Relaxed point defects in Rb2ZnO2 (Ibam)

Each is one defect in a periodic cell, named by the atoms that it adds and removes. Nearby atoms may have rearranged, and its site needn't be the most stable one. Unless it was free, the lattice is the bulk crystal's, which may come from another functional.

One O vacancy (O19Rb20Zn10, charge +1, atomic moments summing to 0.5 μB), relaxed in r2SCAN:
49
Lattice="3.1226 -5.5139 8.2017 3.1226 5.5139 8.2017 -9.3677 -5.5139 2.7339" pbc="T T T"
Zn -0.048 -0.04 1.362
Rb -5.251 -3.787 2.741
Rb -2.251 -1.679 2.791
Zn 0.033 0.002 4.073
O -8.249 -6.475 5.38
Rb -0.955 -3.832 5.434
O -1.036 -1.022 5.419
O 1.109 0.999 5.438
O -4.19 -4.497 5.481
Rb -4.051 -1.682 5.536
Rb -7.097 -3.808 5.551
Zn -3.126 -5.521 6.849
Zn 0.018 -0.01 6.805
Rb -7.165 -7.232 8.19
O -4.19 -6.535 8.239
O -2.05 -4.501 8.215
Rb 0.819 -3.805 8.191
Rb -2.178 -1.681 8.193
O 1.089 -1.009 8.186
O -1.059 1.013 8.167
Rb 2.161 1.707 8.196
O 2.034 4.525 8.211
Rb -5.281 -3.829 8.28
O -5.151 -0.972 8.268
Zn -0.007 -0.001 9.547
Zn -3.087 -5.528 9.587
Rb -5.341 -7.135 10.943
O 2.085 -4.491 10.891
Rb -3.989 -1.766 10.941
Rb 2.156 -1.69 10.877
O -1.091 -1 10.921
O 1.036 1.026 10.925
Rb 4.016 1.698 10.929
O -2.027 -6.516 10.974
O -4.196 -4.53 10.961
Rb -0.91 -3.814 10.959
Zn -3.106 -5.512 12.338
Zn -0.007 -0.014 12.306
Rb 0.957 -3.843 13.624
Rb 3.969 -1.716 13.606
O -4.199 -6.52 13.702
O -2.045 -4.497 13.71
Rb -2.185 -1.679 13.696
O 1.06 -1.027 13.669
O 5.158 0.993 13.722
Zn -3.137 -5.494 15.059
Rb -0.849 -3.821 16.33
Rb 2.207 -1.687 16.389
Zn -3.191 -5.592 17.761

One Zn vacancy (O20Rb20Zn9, charge -1, atomic moments summing to 0.9 μB), relaxed in r2SCAN:
49
Lattice="3.1226 -5.5139 8.2017 3.1226 5.5139 8.2017 -9.3677 -5.5139 2.7339" pbc="T T T"
Rb -1.771 -1.525 2.457
Rb -5.311 -3.716 2.724
O 1.13 -1.174 3.099
Zn 0.046 -0.026 4.246
Rb -7.581 -4.037 5.105
Rb -3.866 -1.687 5.274
O -4.23 -4.466 5.493
O -1.11 -1.022 5.584
Rb -0.761 -3.795 5.713
O 1.128 0.886 5.66
Zn -3.118 -5.468 6.838
Zn -0.038 -0.112 6.963
O 1.999 4.341 7.841
Rb -5.476 -3.796 7.96
O -5.132 -1.021 8.09
O -4.209 -6.463 8.2
O -2.005 -4.466 8.184
Rb 2.233 1.591 8.152
Rb -7.148 -7.348 8.311
O 1.041 -1.099 8.346
O -1.102 1.004 8.259
Rb -2.38 -1.689 8.4
Rb 1.339 -4.04 8.568
Zn -3.124 -5.396 9.53
Zn -0.052 0.018 9.636
O -5.212 -9.855 10.552
O -2 -6.441 10.845
Rb -5.285 -7.095 10.913
O -4.172 -4.413 10.932
O 1.054 1.1 10.943
Rb -0.93 -3.714 10.952
Rb 2.168 -1.585 10.97
O -1.118 -0.928 11.031
Rb 4.013 1.59 10.991
Rb -4.471 -1.521 11.217
O 2.093 -4.346 11.323
Zn -3.067 -5.493 12.241
Zn 0.008 0.118 12.347
O -4.158 -6.61 13.533
O 5.121 0.89 13.484
O -2.015 -4.508 13.617
Rb 4.03 -1.835 13.558
Rb 0.936 -3.811 13.745
Rb -2.211 -1.666 13.677
O 1.092 -0.951 13.677
Zn -3.079 -5.618 14.917
Rb -0.927 -3.808 16.333
Rb 2.215 -1.668 16.396
Zn -3.163 -5.537 17.629

One interstitial O atom (O21Rb20Zn10, charge -1, atomic moments summing to 0.9 μB), loosely relaxed in r2SCAN:
51
Lattice="3.1226 -5.5139 8.2017 3.1226 5.5139 8.2017 -9.3677 -5.5139 2.7339" pbc="T T T"
Zn -0.001 0.043 1.357
Rb -2.292 -1.658 2.769
Zn 0.136 -0.038 4.067
O -4.365 -4.642 5.292
Rb -7.128 -3.703 5.322
O -8.206 -6.503 5.391
Rb -0.924 -3.847 5.41
O -0.941 -1.056 5.431
O 1.184 0.981 5.461
Rb -3.939 -1.882 5.653
Zn -3.211 -5.527 6.691
Zn 0.101 -0.054 6.801
O -2.402 -4.131 7.793
Rb -5.356 -3.865 8.148
O -0.977 0.996 8.122
O -4.118 -6.506 8.199
O -5.23 -1.017 8.242
O 1.173 -1.043 8.171
Rb 2.24 1.729 8.176
O 2.062 4.505 8.218
Rb -7.143 -7.313 8.327
Rb -2.199 -1.519 8.267
Rb 0.595 -3.989 8.425
Zn -2.963 -5.265 9.399
Zn 0.097 -0.002 9.502
O -1.191 -5.759 9.914
Rb 2.242 -1.71 10.794
O -1.06 -0.997 10.792
Rb -2.208 1.541 10.77
O -5.168 -9.983 10.897
Rb -5.121 -7.15 10.869
O -4.01 -4.479 10.93
Rb -4.107 -1.676 10.884
O 1.118 0.995 10.889
Rb 4.023 1.732 10.936
O 2.162 -4.467 10.985
Rb -0.984 -3.601 11.324
O -2.194 -7.001 11.589
Zn -0.013 -0.048 12.207
Zn -3.106 -5.527 12.397
Rb 4.078 -1.734 13.561
O 1.02 -1.077 13.571
Rb 1.071 -3.924 13.675
Rb -2.337 -1.658 13.721
O 5.082 0.993 13.684
O -4.351 -6.416 13.75
O -2.054 -4.479 13.784
Zn -3.145 -5.526 15.072
Rb 2.186 -1.815 16.1
Rb -0.926 -3.804 16.32
Zn -3.195 -5.445 17.788

O in place of one Rb atom (O21Rb19Zn10, charge -1), loosely relaxed in r2SCAN:
50
Lattice="3.1226 -5.5139 8.2017 3.1226 5.5139 8.2017 -9.3677 -5.5139 2.7339" pbc="T T T"
Zn -0.093 -0.15 1.433
Rb -5.367 -3.704 2.795
Rb -2.292 -1.753 2.801
Zn 0.046 -0.049 4.144
O -4.092 -4.381 5.393
Rb -7.305 -3.777 5.353
O -1.215 -0.91 5.432
O -8.299 -6.561 5.468
Rb -0.853 -3.703 5.494
Rb -4.085 -1.583 5.49
O 1.095 0.992 5.491
Zn -3.057 -5.368 6.796
Zn -0.107 0.066 6.811
O -4.138 -6.45 8.063
Rb -5.375 -3.792 8.104
O -2.052 -4.432 8.242
Rb 1.018 -3.833 8.231
Rb -2.216 -1.65 8.185
O 0.781 -1.058 8.17
O -5.112 -0.983 8.2
O -1.128 1.118 8.212
Rb 2.2 1.604 8.177
O 2.066 4.42 8.208
Rb -6.752 -7.148 8.858
Zn -3.235 -5.582 9.575
Zn -0.089 0.034 9.585
Rb 2.666 -1.56 10.149
O -5.133 -10.218 10.936
O -5.274 -8.713 10.924
O -1.984 -6.437 10.913
O -4.298 -4.548 10.923
O 2.114 -4.492 10.921
Rb -0.975 -3.764 10.881
O 1.164 0.97 10.857
Rb -3.99 -1.765 10.954
O -1.178 -0.918 10.978
Rb 4.099 1.715 10.976
Zn -3.229 -5.597 12.251
Zn 0.102 -0.027 12.253
Rb 3.851 -1.697 13.402
O -2.13 -4.397 13.623
Rb 0.846 -3.717 13.601
O 1.149 -0.919 13.68
O 5.164 0.997 13.727
O -4.077 -6.533 13.766
Rb -2.275 -1.541 13.794
Zn -3.074 -5.412 15.049
Rb 2.229 -1.596 16.353
Rb -0.957 -3.723 16.518
Zn -3.211 -5.695 17.702

O in place of one Zn atom (O21Rb20Zn9, charge -2), relaxed in r2SCAN:
50
Lattice="3.1226 -5.5139 8.2017 3.1226 5.5139 8.2017 -9.3677 -5.5139 2.7339" pbc="T T T"
O -7.346 -4.299 2.545
Rb -1.802 -1.505 2.461
Rb -4.929 -3.588 2.823
O 1.105 -1.241 3.12
Zn 0.001 -0.052 4.231
Rb -7.583 -4.039 5.212
Rb -3.904 -1.653 5.403
O -4.155 -4.475 5.499
O -1.184 -1.055 5.6
Rb -0.844 -3.789 5.652
O 1.125 0.84 5.666
Zn -3.125 -5.487 6.866
Zn -0.069 -0.165 6.943
O 1.785 4.211 7.838
Rb -5.495 -3.835 7.997
O -5.231 -1.056 8.12
Rb 2.206 1.516 8.15
O -4.198 -6.461 8.239
O -2.009 -4.437 8.184
Rb -7.188 -7.391 8.332
O 1.018 -1.173 8.315
O -1.097 0.949 8.275
Rb 1.072 -4.102 8.543
Rb -2.457 -1.66 8.553
Zn -3.098 -5.344 9.552
Zn -0.037 -0.054 9.623
O -5.705 -9.844 10.624
Rb 2.205 -1.657 10.834
Rb -5.175 -7.167 10.869
O -1.957 -6.352 10.876
O -4.17 -4.379 10.938
O 1.078 1.022 10.948
O -1.057 -0.989 11.048
Rb 3.966 1.578 10.964
Rb -0.913 -3.708 11.062
Rb -4.66 -1.462 11.268
O 1.995 -4.326 11.368
Zn -3.08 -5.469 12.261
Zn 0.066 -0.007 12.368
O -4.168 -6.63 13.506
Rb 3.856 -1.955 13.51
O 4.983 0.844 13.462
O -2.069 -4.499 13.674
Rb -2.28 -1.641 13.661
O 1.088 -1.023 13.738
Rb 0.896 -3.868 13.803
Zn -3.174 -5.64 14.927
Rb -1.036 -3.848 16.373
Rb 2.131 -1.738 16.413
Zn -3.44 -5.734 17.569

O in place of one Zn atom (O21Rb20Zn9, charge -1, atomic moments summing to 0.9 μB), loosely relaxed in r2SCAN:
50
Lattice="3.1226 -5.5139 8.2017 3.1226 5.5139 8.2017 -9.3677 -5.5139 2.7339" pbc="T T T"
Rb -1.851 -1.541 2.459
O -7.393 -4.305 2.579
Rb -4.941 -3.596 2.805
O 1.076 -1.186 3.118
Zn 0.002 -0.051 4.244
Rb -7.469 -3.996 5.263
Rb -3.922 -1.654 5.419
O -4.158 -4.478 5.495
Rb -0.873 -3.779 5.636
O -1.177 -1.016 5.568
O 1.131 0.801 5.634
Zn -3.123 -5.489 6.862
Zn -0.072 -0.171 6.947
O 1.794 4.199 7.848
Rb -5.452 -3.832 8.038
O -5.24 -1.045 8.131
Rb 2.211 1.507 8.148
O -4.188 -6.468 8.24
O -2.003 -4.447 8.182
Rb -7.163 -7.413 8.348
O 1.014 -1.172 8.299
O -1.092 0.946 8.252
Rb 1.035 -4.104 8.496
Rb -2.461 -1.671 8.552
Zn -3.089 -5.358 9.555
Zn -0.042 -0.057 9.619
O -5.722 -9.831 10.613
Rb 2.2 -1.664 10.825
Rb -5.168 -7.142 10.882
O -1.949 -6.353 10.89
O -4.156 -4.373 10.936
O 1.083 1.012 10.936
Rb -0.925 -3.707 11.047
O -1.06 -0.989 11.041
Rb 3.977 1.59 10.974
O 2.057 -4.372 11.344
Rb -4.65 -1.476 11.263
Zn -3.073 -5.455 12.267
Zn 0.062 -0.007 12.362
O -4.182 -6.606 13.514
Rb 3.847 -1.956 13.517
O 4.969 0.838 13.483
O -2.076 -4.483 13.689
Rb -2.267 -1.629 13.662
O 1.08 -1.032 13.726
Rb 0.869 -3.859 13.799
Zn -3.179 -5.628 14.935
Rb -1.026 -3.85 16.389
Rb 2.124 -1.737 16.404
Zn -3.452 -5.751 17.571

Rb in place of one O atom (O19Rb21Zn10, charge +1), relaxed in r2SCAN:
50
Lattice="3.1226 -5.5139 8.2017 3.1226 5.5139 8.2017 -9.3677 -5.5139 2.7339" pbc="T T T"
Zn 0.106 0.234 1.198
Rb -1.9 -1.619 2.62
Rb -4.535 -3.334 3.124
Zn 0.083 0.05 4.024
O -8.322 -6.469 5.344
O -1.027 -1.03 5.377
O -4.062 -4.404 5.513
Rb -0.998 -3.872 5.485
Rb -7.03 -3.739 5.532
O 1.056 1.01 5.467
Rb -3.932 -1.315 5.562
Zn -0.041 -0.051 6.806
Zn -3.191 -5.513 6.901
Rb -2.043 -1.967 8.077
Rb -7.3 -7.271 8.157
O -4.395 -6.389 8.227
Rb -5.374 -3.732 8.233
O 0.953 -1.119 8.193
O -1.095 0.965 8.201
Rb 2.056 1.572 8.196
O 2.013 4.407 8.171
O -2.096 -4.59 8.299
Rb 0.731 -3.938 8.291
O -5.092 -0.813 8.269
Zn -3.238 -5.521 9.628
Zn -0.026 -0.093 9.587
Rb -3.191 0.316 9.849
Rb -5.461 -7.262 10.82
O 2.086 -4.465 10.881
Rb 2.294 -1.703 10.889
O -2.079 -6.381 11.001
O -4.467 -4.722 10.99
O -1.141 -0.994 10.998
O 1.076 0.908 10.956
Rb 3.947 1.612 11.025
Rb -1.013 -3.799 11.061
Rb -4.494 -2.149 11.096
Zn -3.273 -5.555 12.36
Zn 0.058 -0.143 12.363
Rb 1.126 -3.792 13.527
Rb -2.405 -1.438 13.563
O -2.304 -4.358 13.651
Rb 4.008 -1.681 13.747
O 5.049 0.986 13.733
O -4.224 -6.557 13.792
O 1.016 -1.09 13.788
Zn -3.194 -5.477 15.12
Rb -1.044 -3.405 15.812
Rb 2.171 -1.69 16.474
Zn -3.19 -5.382 17.875

Rb in place of one O atom (O19Rb21Zn10, charge +2, atomic moments summing to 0.6 μB), loosely relaxed in r2SCAN:
50
Lattice="3.1226 -5.5139 8.2017 3.1226 5.5139 8.2017 -9.3677 -5.5139 2.7339" pbc="T T T"
Zn 0.048 0.066 1.306
Rb -1.989 -1.637 2.728
Rb -4.607 -3.334 3.174
Zn 0.091 0.049 4.051
O -8.284 -6.483 5.37
O -1.021 -1.022 5.364
O -4.049 -4.38 5.544
Rb -0.998 -3.865 5.495
Rb -7.07 -3.731 5.53
O 1.051 1.024 5.475
Rb -3.936 -1.322 5.597
Zn -0.051 -0.041 6.814
Zn -3.159 -5.502 6.91
Rb -2.038 -1.964 8.1
Rb -7.294 -7.255 8.163
O -4.353 -6.397 8.241
Rb -5.372 -3.758 8.229
O 0.94 -1.094 8.21
O -5.092 -0.834 8.243
O -1.141 0.971 8.181
Rb 2.074 1.588 8.192
O 2.142 4.447 8.227
O -2.034 -4.6 8.303
Rb 0.798 -3.909 8.261
Zn -3.201 -5.51 9.625
Zn -0.07 -0.042 9.583
Rb -3.248 0.366 9.827
Rb -5.424 -7.287 10.805
Rb 2.237 -1.657 10.828
O 2.142 -4.448 10.858
O 1.035 0.956 10.948
O -2.056 -6.367 11.011
O -4.484 -4.752 10.973
Rb -0.985 -3.781 11.043
O -1.192 -0.947 10.997
Rb 3.919 1.624 11.013
Rb -4.319 -2.216 11.129
Zn -3.274 -5.551 12.349
Zn 0.039 -0.108 12.358
Rb 1.112 -3.795 13.507
O -2.329 -4.342 13.638
Rb -2.366 -1.404 13.608
Rb 3.903 -1.703 13.654
O -4.25 -6.55 13.783
O 1.004 -1.085 13.763
O 5.086 0.982 13.761
Zn -3.209 -5.464 15.073
Rb -1.026 -3.399 15.78
Rb 2.192 -1.703 16.487
Zn -3.245 -5.601 17.742

Zn in place of one O atom (O19Rb20Zn11, charge +2), loosely relaxed in r2SCAN:
50
Lattice="3.1226 -5.5139 8.2017 3.1226 5.5139 8.2017 -9.3677 -5.5139 2.7339" pbc="T T T"
Zn -0.157 -0.273 1.594
Rb -5.156 -3.691 2.753
Rb -2.345 -1.727 2.928
Zn 0.103 -0.013 4.166
O -8.179 -6.504 5.446
Rb -0.961 -3.862 5.393
O -1.01 -1.056 5.429
O -4.155 -4.485 5.471
O 1.175 0.971 5.499
Rb -4.061 -1.689 5.625
Rb -6.993 -3.806 5.662
Zn -3.116 -5.526 6.836
Zn 0.019 -0.057 6.824
O -1.035 1.037 8.141
Rb -7.151 -7.34 8.192
O -1.986 -4.527 8.16
Rb 0.743 -3.882 8.186
Rb -2.139 -1.736 8.217
O 1.024 -1.067 8.208
O -5.122 -0.99 8.227
Rb 2.004 1.779 8.179
O 2.123 4.554 8.245
O -4.152 -6.515 8.273
Rb -5.221 -3.85 8.358
Zn -0.052 0.014 9.548
Zn -2.982 -5.525 9.575
Rb 2.036 -1.764 10.762
Zn -5.38 -9.703 10.915
Rb -5.479 -6.558 10.915
O -3.983 -4.385 10.947
O -1.142 -0.958 10.914
O 1.057 1.003 10.898
Rb 4.004 1.675 10.854
O -1.922 -6.471 10.968
O 2.11 -4.536 10.958
Rb -0.929 -3.748 10.957
Rb -3.951 -1.708 10.952
Zn -3.018 -5.501 12.317
Zn -0.007 -0.029 12.287
Rb 3.815 -1.79 13.404
O -4.179 -6.501 13.638
Rb 0.952 -3.906 13.582
O 1.02 -1.08 13.646
O -2.007 -4.485 13.732
Rb -2.157 -1.682 13.714
O 5.078 0.883 13.701
Zn -3.149 -5.464 14.997
Rb -0.777 -3.797 16.254
Rb 2.256 -1.666 16.342
Zn -3.345 -5.866 17.57

Zn in place of one O atom (O19Rb20Zn11, charge -2, atomic moments summing to 1.3 μB), loosely relaxed in r2SCAN:
50
Lattice="3.1226 -5.5139 8.2017 3.1226 5.5139 8.2017 -9.3677 -5.5139 2.7339" pbc="T T T"
Zn 0.026 0.278 1.684
Rb -5.006 -3.662 2.742
Rb -2.115 -1.731 2.704
O 0.874 -1.25 2.911
Zn 0.019 -0.121 4.257
O -4.094 -4.486 5.41
Rb -0.955 -3.787 5.426
Rb -3.929 -1.648 5.504
O -1.165 -1.059 5.637
O 1.158 0.863 5.574
Rb -6.884 -3.654 5.702
Zn -3.115 -5.502 6.8
Zn 0.007 -0.153 6.916
O -5.389 -1.238 7.984
O -2.025 -4.438 8.118
O 1.951 4.501 8.097
Rb -7.129 -7.502 8.202
O -4.137 -6.467 8.203
Rb 0.806 -3.943 8.21
Rb 1.947 1.782 8.191
O 1.041 -1.155 8.269
O -0.931 1.045 8.252
Rb -5.282 -3.923 8.395
Rb -2.371 -1.623 8.439
Zn -2.959 -5.487 9.535
Zn 0.043 -0.101 9.613
Rb 2.29 -1.913 10.832
Rb 3.953 1.532 10.811
Zn -5.092 -9.644 10.901
Rb -5.514 -6.606 10.859
O -1.799 -6.396 10.877
O -3.94 -4.367 10.88
O 1.178 0.912 10.922
Rb -0.896 -3.729 11.005
Rb -4.552 -1.728 10.99
O -1.041 -1.025 10.982
O 1.82 -4.648 11.27
Zn -2.984 -5.504 12.238
Zn 0.11 -0.092 12.305
O 4.823 0.821 13.371
O -4.168 -6.509 13.454
Rb -2.368 -1.564 13.497
Rb 4.047 -1.782 13.608
O -2.009 -4.451 13.671
Rb 1.026 -3.839 13.693
O 1.133 -1.065 13.703
Zn -3.171 -5.538 14.919
Rb -0.761 -3.678 16.183
Rb 2.241 -1.637 16.345
Zn -3.226 -5.375 17.531

Zn in place of one O atom (O19Rb20Zn11, charge +1, atomic moments summing to 0.6 μB), loosely relaxed in r2SCAN:
50
Lattice="3.1226 -5.5139 8.2017 3.1226 5.5139 8.2017 -9.3677 -5.5139 2.7339" pbc="T T T"
Zn -0.129 -0.253 1.384
Rb -5.135 -3.669 2.762
Rb -2.29 -1.721 2.84
Zn 0.08 -0.053 4.077
O -8.246 -6.56 5.389
Rb -0.933 -3.865 5.386
O -1.038 -1.061 5.398
O -4.158 -4.48 5.459
O 1.138 0.938 5.454
Rb -7.04 -3.794 5.629
Rb -4.035 -1.685 5.589
Zn -3.12 -5.503 6.83
Zn 0.011 -0.084 6.791
O -1.041 0.999 8.131
Rb -7.157 -7.364 8.216
O -1.996 -4.512 8.156
Rb 0.772 -3.908 8.191
Rb -2.155 -1.736 8.208
O 0.98 -1.107 8.195
Rb 1.985 1.75 8.172
O 1.848 4.41 8.23
O -4.145 -6.488 8.266
Rb -5.249 -3.842 8.347
O -5.184 -1.045 8.267
Zn -0.042 -0.02 9.546
Zn -2.979 -5.512 9.589
Rb 2.13 -1.786 10.789
Zn -5.282 -9.531 10.939
Rb -5.56 -6.404 10.9
O 2.112 -4.573 10.883
Rb -3.893 -1.666 10.947
O -1.128 -0.97 10.921
O 1.076 0.976 10.889
Rb 4.028 1.671 10.85
O -1.885 -6.434 10.985
O -3.914 -4.349 10.97
Rb -0.909 -3.742 10.971
Zn 0.001 -0.033 12.281
Zn -3.001 -5.502 12.354
Rb 3.879 -1.751 13.501
Rb 0.977 -3.894 13.59
O 1.023 -1.071 13.646
O -4.172 -6.472 13.674
Rb -2.171 -1.676 13.722
O -1.99 -4.496 13.785
O 5.106 0.884 13.767
Zn -3.135 -5.49 15.081
Rb -0.795 -3.811 16.298
Rb 2.163 -1.714 16.345
Zn -3.286 -5.802 17.767

Zn in place of one O atom (O19Rb20Zn11, charge -1, atomic moments summing to 0.6 μB), loosely relaxed in r2SCAN:
50
Lattice="3.1226 -5.5139 8.2017 3.1226 5.5139 8.2017 -9.3677 -5.5139 2.7339" pbc="T T T"
Zn -0.021 0.198 1.619
Rb -2.125 -1.739 2.733
Rb -5.002 -3.613 2.751
O 0.946 -1.169 2.855
Zn 0.029 -0.115 4.236
O -4.106 -4.47 5.438
Rb -0.971 -3.849 5.397
Rb -3.974 -1.627 5.493
O -1.093 -1.095 5.614
O 1.168 0.865 5.567
Rb -6.903 -3.749 5.742
Zn -3.128 -5.509 6.813
Zn 0.04 -0.127 6.912
O -5.341 -1.134 8.038
O -2.021 -4.469 8.121
Rb -7.186 -7.497 8.221
O -4.157 -6.474 8.225
Rb 0.78 -3.955 8.201
O -0.933 1.048 8.224
Rb 2.032 1.771 8.207
O 2.05 4.533 8.177
Rb -2.29 -1.679 8.316
O 1.036 -1.159 8.294
Rb -5.26 -3.856 8.401
Zn -2.989 -5.476 9.542
Zn 0 -0.08 9.609
Rb 3.974 1.586 10.805
Zn -5.092 -9.655 10.913
Rb -5.462 -6.73 10.867
O -1.829 -6.363 10.885
O -4.036 -4.38 10.885
Rb 2.278 -1.867 10.863
O 1.136 0.896 10.934
Rb -0.903 -3.689 11.007
Rb -4.309 -1.62 10.954
O -1.185 -0.953 10.96
O 1.84 -4.662 11.22
Zn -3.019 -5.484 12.237
Zn 0.026 -0.093 12.298
O 4.813 0.794 13.39
O -4.16 -6.542 13.462
Rb 4.041 -1.806 13.622
Rb -2.329 -1.603 13.623
O -2.045 -4.443 13.66
Rb 1.024 -3.882 13.668
O 1.042 -1.108 13.679
Zn -3.187 -5.53 14.914
Rb -0.732 -3.733 16.146
Rb 2.247 -1.633 16.351
Zn -3.228 -5.364 17.533

Zn in place of one O atom (O19Rb20Zn11, charge -3, atomic moments summing to 0.7 μB), relaxed in r2SCAN:
50
Lattice="3.1226 -5.5139 8.2017 3.1226 5.5139 8.2017 -9.3677 -5.5139 2.7339" pbc="T T T"
Zn 0.147 0.726 1.716
Rb -1.97 -1.596 2.555
Rb -4.75 -3.562 2.695
O 0.9 -1.222 2.87
Zn 0.107 -0.09 4.201
O -4.053 -4.513 5.358
Rb -0.908 -3.845 5.5
Rb -3.8 -1.64 5.454
O -1.086 -1.108 5.523
O 1.151 0.828 5.592
Rb -6.649 -3.501 5.713
Zn -3.17 -5.516 6.796
Zn 0.002 -0.314 6.895
O -5.336 -1.499 7.75
Rb -7.068 -7.49 8.116
O -2.124 -4.38 8.094
O -4.1 -6.486 8.241
O 1.155 -1.151 8.239
O -0.949 0.918 8.203
Rb 1.843 1.689 8.172
Rb -5.371 -4.052 8.459
Rb 0.556 -3.865 8.491
Rb -2.621 -1.553 8.671
Zn -2.94 -5.394 9.567
Zn 0.045 -0.164 9.57
Zn -4.677 -9.901 10.833
Rb 3.975 1.539 10.849
Rb -5.369 -6.908 10.85
O -1.779 -6.315 10.902
O -4.004 -4.381 10.919
Rb 2.325 -1.756 10.87
O 1.166 0.937 10.887
Rb -5.041 -1.805 10.995
O -0.882 -1.128 10.956
O 1.884 -4.509 11.294
Rb -0.87 -3.74 11.331
Zn -3.027 -5.514 12.28
Zn 0.153 -0.108 12.294
Rb -2.547 -1.397 13.235
O 4.853 0.838 13.362
O -4.251 -6.472 13.459
Rb 4.083 -1.811 13.563
O -2.064 -4.468 13.71
O 1.141 -1.071 13.714
Rb 1.217 -3.832 13.792
Zn -3.14 -5.625 14.997
Rb -0.861 -3.708 16.098
O 4.731 -1.059 16.066
Rb 2.105 -1.687 16.335
Zn -3.524 -5.141 17.791
